Relaxed crystal structures

Hf8Nb24C31F (Pm-3m), no spin, relaxed in r2SCAN:
{"group": "Pm-3m", "cell": {"a": 9.059}, "sites": [["F", "1a", 0, 0, 0], ["C", "3d", 0.5, 0, 0], ["C", "3c", 0, 0.5, 0.5], ["C", "1b", 0.5, 0.5, 0.5], ["Nb", "6e", 0.2754, 0, 0], ["Nb", "12h", 0.2546, 0.5, 0], ["Nb", "6f", 0.248, 0.5, 0.5], ["C", "12i", 0, 0.2482, 0.2482], ["C", "12j", 0.5, 0.2509, 0.2509], ["Hf", "8g", 0.2487, 0.2487, 0.2487]]}

Hf8Nb24BC32 (R3m), no spin, relaxed in r2SCAN:
{"group": "R3m", "cell": {"a": 12.824, "c": 15.689}, "sites": [["B", "3a", 0, 0, 0.1358], ["Hf", "3a", 0, 0, 0.9913], ["C", "3a", 0, 0, 0.2371], ["Hf", "3a", 0, 0, 0.5001], ["C", "3a", 0, 0, 0.75], ["C", "9b", 0.9224, 0.0776, 0.0894], ["Hf", "9b", 0.8345, 0.1655, 0.1666], ["C", "9b", 0.7508, 0.2492, 0.2487], ["Nb", "9b", 0.0971, 0.9029, 0.1707], ["Nb", "9b", 0.9153, 0.0847, 0.335], ["C", "9b", 0.8366, 0.1634, 0.4158], ["Hf", "9b", 0.1681, 0.8319, 0.3355], ["C", "9b", 0.0829, 0.9171, 0.4157], ["C", "9b", 0.9177, 0.0823, 0.5844], ["Nb", "9b", 0.2498, 0.7502, 0.4996], ["C", "9b", 0.1673, 0.8327, 0.585], ["Nb", "9b", 0.0835, 0.9165, 0.6676], ["C", "18c", 0.7462, 0.7472, 0.2519], ["Nb", "18c", 0.6682, 0.585, 0.3322], ["C", "18c", 0.583, 0.6655, 0.4172], ["Nb", "18c", 0.7502, 0.7534, 0.5006]]}

Hf8Nb24C31O (Pm-3m), no spin, relaxed in r2SCAN:
{"group": "Pm-3m", "cell": {"a": 9.041}, "sites": [["O", "1a", 0, 0, 0], ["C", "3d", 0.5, 0, 0], ["C", "3c", 0, 0.5, 0.5], ["C", "1b", 0.5, 0.5, 0.5], ["Nb", "6e", 0.2673, 0, 0], ["Nb", "12h", 0.2505, 0.5, 0], ["Nb", "6f", 0.2498, 0.5, 0.5], ["C", "12i", 0, 0.2486, 0.2486], ["C", "12j", 0.5, 0.2505, 0.2505], ["Hf", "8g", 0.249, 0.249, 0.249]]}
